Relaxed surfaces of ZnGa3ON3 (P1)

Miller indices refer to the conventional cell with roughly a = 6.4 Å, b = 6.4 Å, c = 10.4 Å, alpha = 90.0°, beta = 90.1°, gamma = 120.0°. A slab's termination, or an adsorbate's site, needn't be the most stable one. Unless it was free, the lattice is the bulk crystal's, which may come from another functional.

A (010) slab (24 Ga, 24 N, 8 O and 8 Zn atoms), relaxed in r2SCAN with the first 32 atoms held:
64
Lattice="6.3955 0 0 0.01 10.3931 0 0 0 23.216" pbc="T T F"
Ga 6.374 2.563 9.748
N 3.141 0.629 9.83
N 6.344 0.624 9.783
Ga 3.121 2.544 9.752
N 3.12 5.824 9.764
N 6.378 5.823 9.765
Ga 3.13 7.743 9.828
Ga 6.367 7.757 9.778
O 4.751 3.11 10.642
Ga 1.547 5.164 10.64
N 1.549 3.224 10.706
Zn 4.753 5.213 10.705
N 1.547 8.426 10.653
N 4.754 8.411 10.704
Ga 1.566 10.357 10.707
Ga 4.74 10.356 10.656
O 4.692 0.532 12.509
N 1.592 0.627 12.516
O 1.549 5.725 12.547
Ga 4.704 7.742 12.544
Zn 1.601 7.838 12.521
Ga 1.556 2.564 12.557
Zn 4.751 2.606 12.603
N 4.752 5.82 12.592
Zn 0.002 0.011 13.497
N 0.005 3.226 13.495
N 3.103 3.233 13.493
Ga 3.202 5.149 13.514
Ga 6.299 5.145 13.51
O 6.294 8.331 13.503
N 3.197 8.431 13.506
Ga 3.111 10.347 13.482
N 4.795 0.6 6.946
N 1.556 5.786 7.005
O 1.5 0.572 7.064
Zn 1.552 2.452 7.242
O 4.74 5.782 7.154
Zn 4.794 7.672 7.248
Ga 4.752 2.38 7.267
Ga 1.495 7.569 7.282
Ga 6.32 0.003 7.848
Zn 3.187 0.046 7.861
N 3.198 3.236 7.923
N 6.302 3.246 7.926
Ga 3.118 5.153 7.911
Ga 6.376 5.154 7.912
O 3.09 8.338 7.923
N 6.393 8.464 7.91
N 3.152 0.666 15.339
N 6.323 5.847 15.342
N 3.172 5.857 15.338
N 6.331 0.691 15.439
Ga 3.179 2.61 15.352
Ga 6.315 2.609 15.368
Ga 3.165 7.79 15.392
Ga 6.335 7.762 15.488
Ga 1.541 10.236 15.95
Ga 4.74 5.049 15.978
Zn 1.555 5.071 16.009
Ga 4.762 10.225 15.98
N 1.554 8.44 16.144
O 1.555 3.157 16.158
N 4.742 3.246 16.217
N 4.746 8.433 16.222
